Relaxed crystal structures

CdSe (Fm-3m), relaxed in B3LYP:
{"group": "Fm-3m", "cell": {"a": 5.791}, "sites": [["Cd", "4a", 0, 0, 0], ["Se", "4b", 0.5, 0.5, 0.5]]}

BiCd15Se16 (Im-3m), relaxed in B3LYP:
{"group": "Im-3m", "cell": {"a": 11.647}, "sites": [["Bi", "2a", 0, 0, 0], ["Cd", "6b", 0, 0.5, 0.5], ["Cd", "24h", 0, 0.2521, 0.2521], ["Se", "8c", 0.25, 0.25, 0.25], ["Se", "12d", 0.25, 0, 0.5], ["Se", "12e", 0.2525, 0, 0]]}

CuCd15Se16 (Im-3m), relaxed in B3LYP:
{"group": "Im-3m", "cell": {"a": 11.523}, "sites": [["Cu", "2a", 0, 0, 0], ["Cd", "6b", 0, 0.5, 0.5], ["Cd", "24h", 0, 0.2486, 0.2486], ["Se", "8c", 0.25, 0.25, 0.25], ["Se", "12d", 0.25, 0, 0.5], ["Se", "12e", 0.2455, 0, 0]]}

MgCd15Se16 (Im-3m), relaxed in B3LYP:
{"group": "Im-3m", "cell": {"a": 11.553}, "sites": [["Mg", "2a", 0, 0, 0], ["Cd", "6b", 0, 0.5, 0.5], ["Cd", "24h", 0, 0.2493, 0.2493], ["Se", "8c", 0.25, 0.25, 0.25], ["Se", "12d", 0.25, 0, 0.5], ["Se", "12e", 0.2451, 0, 0]]}

PbCd15Se16 (Im-3m), relaxed in B3LYP:
{"group": "Im-3m", "cell": {"a": 11.644}, "sites": [["Pb", "2a", 0, 0, 0], ["Cd", "6b", 0, 0.5, 0.5], ["Cd", "24h", 0, 0.2517, 0.2517], ["Se", "8c", 0.25, 0.25, 0.25], ["Se", "12d", 0.25, 0, 0.5], ["Se", "12e", 0.2599, 0, 0]]}

Cd15SnSe16 (Im-3m), relaxed in B3LYP:
{"group": "Im-3m", "cell": {"a": 11.619}, "sites": [["Cd", "6b", 0, 0.5, 0.5], ["Cd", "24h", 0, 0.2513, 0.2513], ["Sn", "2a", 0, 0, 0], ["Se", "8c", 0.25, 0.25, 0.25], ["Se", "12d", 0.25, 0, 0.5], ["Se", "12e", 0.2553, 0, 0]]}

CaCd15Se16 (Im-3m), relaxed in B3LYP:
{"group": "Im-3m", "cell": {"a": 11.61}, "sites": [["Ca", "2a", 0, 0, 0], ["Cd", "6b", 0, 0.5, 0.5], ["Cd", "24h", 0, 0.251, 0.251], ["Se", "8c", 0.25, 0.25, 0.25], ["Se", "12d", 0.25, 0, 0.5], ["Se", "12e", 0.2558, 0, 0]]}

Cd15InSe16 (Im-3m), relaxed in B3LYP:
{"group": "Im-3m", "cell": {"a": 11.598}, "sites": [["Cd", "6b", 0, 0.5, 0.5], ["Cd", "24h", 0, 0.2508, 0.2508], ["In", "2a", 0, 0, 0], ["Se", "8c", 0.25, 0.25, 0.25], ["Se", "12d", 0.25, 0, 0.5], ["Se", "12e", 0.2464, 0, 0]]}

Cd15ZnSe16 (Im-3m), relaxed in B3LYP:
{"group": "Im-3m", "cell": {"a": 11.541}, "sites": [["Cd", "6b", 0, 0.5, 0.5], ["Cd", "24h", 0, 0.249, 0.249], ["Zn", "2a", 0, 0, 0], ["Se", "8c", 0.25, 0.25, 0.25], ["Se", "12d", 0.25, 0, 0.5], ["Se", "12e", 0.2423, 0, 0]]}
